Relaxed structures: Im-3m K(111) on Fm-3m Au(111)

1 cell of K(111) on 7 of Au(111), with [01-1] along [2-31]; the film is strained by +2.5% and +2.5% in the plane and −0.7% along its normal. The learned potential PET-MAD placed the film on the substrate, for up to three pairs of terminations. DFT then relaxed up to 6 Å on each side of the interface, with the rest of the substrate held and the rest of the film rigid, and the same atoms of each slab alone.

The interface (Au35K8), relaxed in r2SCAN+rVV10:
43
Lattice="-1.4537 7.5535 0 -5.8147 -5.0357 0 0 0 34.56" pbc="T T F"
Au -5.813 -3.36 6.638
Au -4.359 -0.842 6.638
Au -1.452 -0.842 6.638
Au -5.813 1.676 6.638
Au -2.906 1.676 6.638
Au -4.359 4.194 6.638
Au -1.452 4.194 6.638
Au -4.361 -2.522 9.066
Au -5.814 -0.004 9.066
Au -2.907 -0.004 9.066
Au -4.361 2.514 9.066
Au -1.454 2.514 9.066
Au -2.907 5.032 9.066
Au -1.453 7.55 9.066
Au -5.815 -1.679 11.438
Au -2.907 -1.679 11.438
Au -4.361 0.839 11.438
Au -1.454 0.839 11.438
Au -5.815 3.357 11.438
Au -2.907 3.357 11.438
Au -1.454 5.875 11.438
Au -5.81 -3.322 13.785
Au -4.356 -0.804 13.821
Au -1.47 -0.834 13.826
Au -5.835 1.676 13.764
Au -2.877 1.672 13.809
Au -4.335 4.209 13.77
Au -1.453 4.202 13.828
Au -4.376 2.494 16.104
Au -5.805 -4.971 16.162
Au -4.282 -2.516 16.162
Au -5.836 0.046 16.276
Au -1.401 2.534 16.312
Au -2.888 5.005 16.309
Au -2.897 0.014 16.375
K -5.058 -1.488 18.992
K -3.366 2.565 18.988
K -2.198 6.703 19.039
K -5.655 3.669 22.594
K -1.301 4.521 23.524
K -2.759 0.33 25.317
K -5.674 3.693 26.635
K -1.328 4.537 27.868

The strained slab of Im-3m K(111) alone (K8), relaxed in r2SCAN+rVV10:
8
Lattice="-1.4537 7.5535 0 -5.8147 -5.0357 0 0 0 23.04" pbc="T T F"
K -5.667 3.733 6.563
K -1.302 4.555 7.701
K -2.757 0.349 9.137
K -5.666 3.703 10.901
K -1.3 4.54 12.134
K -2.758 0.349 13.926
K -5.672 3.712 15.244
K -1.326 4.556 16.477
